Relaxed structures: V3SiC

In V3SiC, one C atom in 6 was replaced by N or P. All runs used one cell of 30 atoms, in which the atoms and the lattice relaxed.

V3SiC (Cmcm), relaxed in PBEsol:
{"group": "Cmcm", "cell": {"a": 3.02, "b": 9.665, "c": 7.735}, "sites": [["C", "4a", 0, 0, 0], ["Si", "4c", 0, 0.2526, 0.75], ["V", "4c", 0, 0.0471, 0.25], ["V", "8f", 0, 0.3664, 0.0485]]}

V3SiC (Cmcm), relaxed in r2SCAN+D3(BJ)-ATM:
{"group": "Cmcm", "cell": {"a": 3.035, "b": 9.66, "c": 7.741}, "sites": [["C", "4a", 0, 0, 0], ["Si", "4c", 0, 0.2535, 0.75], ["V", "4c", 0, 0.0473, 0.25], ["V", "8f", 0, 0.3655, 0.0498]]}

V3SiC (Cmcm), relaxed in HSE06:
{"group": "Cmcm", "cell": {"a": 3.032, "b": 9.599, "c": 7.703}, "sites": [["C", "4a", 0, 0, 0], ["Si", "4c", 0, 0.2542, 0.75], ["V", "4c", 0, 0.0462, 0.25], ["V", "8f", 0, 0.3656, 0.0504]]}

V3SiC (Cmcm), relaxed in HISS:
{"group": "Cmcm", "cell": {"a": 3.033, "b": 9.491, "c": 7.666}, "sites": [["C", "4a", 0, 0, 0], ["Si", "4c", 0, 0.2547, 0.75], ["V", "4c", 0, 0.0464, 0.25], ["V", "8f", 0, 0.3647, 0.0517]]}

N substituting for C in V3SiC (Cmcm), 1 in 6, relaxed in r2SCAN:
{"group": "C2/m", "cell": {"a": 9.714, "b": 9.115, "c": 7.739, "beta": 90.16}, "sites": [["C", "2c", 0, 0, 0.5], ["C", "4g", 0, 0.333, 0], ["C", "4h", 0, 0.3333, 0.5], ["N", "2a", 0, 0, 0], ["Si", "4i", 0.2457, 0.5, 0.2506], ["Si", "8j", 0.2465, 0.167, 0.2493], ["V", "4i", 0.0473, 0, 0.2481], ["V", "4i", 0.1337, 0.5, 0.9502], ["V", "4i", 0.1344, 0.5, 0.5501], ["V", "8j", 0.0473, 0.3333, 0.2503], ["V", "8j", 0.1334, 0.1656, 0.9508], ["V", "8j", 0.1344, 0.1664, 0.5484]]}

N substituting for C in V3SiC (Cmcm), 1 in 6, relaxed in PBEsol:
{"group": "C2/m", "cell": {"a": 9.683, "b": 9.039, "c": 7.718, "beta": 90.15}, "sites": [["C", "2c", 0, 0, 0.5], ["C", "4g", 0, 0.3332, 0], ["C", "4h", 0, 0.3333, 0.5], ["N", "2a", 0, 0, 0], ["Si", "4i", 0.2466, 0.5, 0.2505], ["Si", "8j", 0.2476, 0.1671, 0.2493], ["V", "4i", 0.0468, 0, 0.2481], ["V", "4i", 0.1333, 0.5, 0.9518], ["V", "4i", 0.1338, 0.5, 0.5486], ["V", "8j", 0.0469, 0.3332, 0.2504], ["V", "8j", 0.1326, 0.1654, 0.9523], ["V", "8j", 0.1339, 0.1664, 0.547]]}

N substituting for C in V3SiC (Cmcm), 1 in 6, relaxed in r2SCAN+D3(BJ)-ATM:
{"group": "C2/m", "cell": {"a": 9.672, "b": 9.09, "c": 7.721, "beta": 90.16}, "sites": [["C", "2c", 0, 0, 0.5], ["C", "4g", 0, 0.333, 0], ["C", "4h", 0, 0.3333, 0.5], ["N", "2a", 0, 0, 0], ["Si", "4i", 0.2458, 0.5, 0.2506], ["Si", "8j", 0.2467, 0.167, 0.2493], ["V", "4i", 0.0474, 0, 0.2481], ["V", "4i", 0.134, 0.5, 0.9501], ["V", "4i", 0.1347, 0.5, 0.5501], ["V", "8j", 0.0473, 0.3333, 0.2503], ["V", "8j", 0.1336, 0.1656, 0.9507], ["V", "8j", 0.1347, 0.1664, 0.5484]]}

N substituting for C in V3SiC (Cmcm), 1 in 6, relaxed in HSE06:
{"group": "C2/m", "cell": {"a": 9.612, "b": 9.093, "c": 7.675, "beta": 90.14}, "sites": [["C", "2c", 0, 0, 0.5], ["C", "4g", 0, 0.333, 0], ["C", "4h", 0, 0.3333, 0.5], ["N", "2a", 0, 0, 0], ["Si", "4i", 0.2453, 0.5, 0.2507], ["Si", "8j", 0.2461, 0.1669, 0.2493], ["V", "4i", 0.0469, 0, 0.2475], ["V", "4i", 0.1339, 0.5, 0.9494], ["V", "4i", 0.1348, 0.5, 0.5514], ["V", "8j", 0.0466, 0.3333, 0.2502], ["V", "8j", 0.1338, 0.1657, 0.9501], ["V", "8j", 0.1345, 0.1664, 0.5494]]}

N substituting for C in V3SiC (Cmcm), 1 in 6, relaxed in HISS:
{"group": "C2/m", "cell": {"a": 9.513, "b": 9.086, "c": 7.64, "beta": 90.24}, "sites": [["C", "2c", 0, 0, 0.5], ["C", "4g", 0, 0.333, 0], ["C", "4h", 0, 0.3332, 0.5], ["N", "2a", 0, 0, 0], ["Si", "4i", 0.2448, 0.5, 0.2508], ["Si", "8j", 0.2456, 0.1669, 0.2495], ["V", "4i", 0.0467, 0, 0.2469], ["V", "4i", 0.1345, 0.5, 0.9478], ["V", "4i", 0.1355, 0.5, 0.5526], ["V", "8j", 0.0464, 0.3333, 0.2501], ["V", "8j", 0.1349, 0.1659, 0.9485], ["V", "8j", 0.1351, 0.1663, 0.5499]]}

P substituting for C in V3SiC (Cmcm), 1 in 6, relaxed in r2SCAN:
{"group": "C2/m", "cell": {"a": 9.675, "b": 9.342, "c": 7.851, "beta": 90.22}, "sites": [["C", "2c", 0, 0, 0.5], ["C", "4g", 0, 0.3374, 0], ["C", "4h", 0, 0.3341, 0.5], ["P", "2a", 0, 0, 0], ["Si", "4i", 0.2489, 0.5, 0.2489], ["Si", "8j", 0.2463, 0.1649, 0.2551], ["V", "4i", 0.0548, 0, 0.2685], ["V", "4i", 0.1329, 0.5, 0.9473], ["V", "4i", 0.1342, 0.5, 0.5474], ["V", "8j", 0.0493, 0.3351, 0.2514], ["V", "8j", 0.1347, 0.1686, 0.5514], ["V", "8j", 0.1419, 0.1803, 0.9473]]}

P substituting for C in V3SiC (Cmcm), 1 in 6, relaxed in PBEsol:
{"group": "C2/m", "cell": {"a": 9.631, "b": 9.275, "c": 7.825, "beta": 90.26}, "sites": [["C", "2c", 0, 0, 0.5], ["C", "4g", 0, 0.3374, 0], ["C", "4h", 0, 0.334, 0.5], ["P", "2a", 0, 0, 0], ["Si", "4i", 0.2495, 0, 0.7516], ["Si", "8j", 0.2473, 0.1649, 0.2552], ["V", "4i", 0.0549, 0, 0.2682], ["V", "4i", 0.1327, 0.5, 0.9489], ["V", "4i", 0.1337, 0.5, 0.5459], ["V", "8j", 0.0493, 0.3353, 0.2513], ["V", "8j", 0.1339, 0.1684, 0.5502], ["V", "8j", 0.1415, 0.181, 0.9484]]}

P substituting for C in V3SiC (Cmcm), 1 in 6, relaxed in r2SCAN+D3(BJ)-ATM:
{"group": "C2/m", "cell": {"a": 9.631, "b": 9.316, "c": 7.832, "beta": 90.23}, "sites": [["C", "2c", 0, 0, 0.5], ["C", "4g", 0, 0.3374, 0], ["C", "4h", 0, 0.334, 0.5], ["P", "2a", 0, 0, 0], ["Si", "4i", 0.2491, 0.5, 0.2488], ["Si", "8j", 0.2464, 0.1649, 0.2551], ["V", "4i", 0.0546, 0, 0.2683], ["V", "4i", 0.1333, 0.5, 0.9472], ["V", "4i", 0.1345, 0.5, 0.5474], ["V", "8j", 0.0493, 0.3351, 0.2514], ["V", "8j", 0.135, 0.1686, 0.5515], ["V", "8j", 0.1421, 0.1801, 0.9473]]}

P substituting for C in V3SiC (Cmcm), 1 in 6, relaxed in HSE06:
{"group": "C2/m", "cell": {"a": 9.565, "b": 9.306, "c": 7.803, "beta": 90.21}, "sites": [["C", "2c", 0, 0, 0.5], ["C", "4g", 0, 0.3376, 0], ["C", "4h", 0, 0.3342, 0.5], ["P", "2a", 0, 0, 0], ["Si", "4i", 0.2483, 0.5, 0.249], ["Si", "8j", 0.2456, 0.1649, 0.2552], ["V", "4i", 0.0527, 0, 0.2689], ["V", "4i", 0.1327, 0.5, 0.9453], ["V", "4i", 0.1344, 0.5, 0.5484], ["V", "8j", 0.048, 0.3349, 0.2515], ["V", "8j", 0.1353, 0.1688, 0.5523], ["V", "8j", 0.1423, 0.1797, 0.9471]]}

P substituting for C in V3SiC (Cmcm), 1 in 6, relaxed in HISS:
{"group": "C2/m", "cell": {"a": 9.475, "b": 9.283, "c": 7.77, "beta": 90.01}, "sites": [["C", "2c", 0, 0, 0.5], ["C", "4g", 0, 0.3379, 0], ["C", "4h", 0, 0.3346, 0.5], ["P", "2a", 0, 0, 0], ["Si", "4i", 0.2481, 0.5, 0.7508], ["Si", "8j", 0.2453, 0.1651, 0.7443], ["V", "4i", 0.0517, 0, 0.7312], ["V", "4i", 0.1332, 0.5, 0.0569], ["V", "4i", 0.1346, 0.5, 0.4497], ["V", "8j", 0.0476, 0.3346, 0.7486], ["V", "8j", 0.1356, 0.1687, 0.4465], ["V", "8j", 0.1431, 0.1793, 0.0512]]}
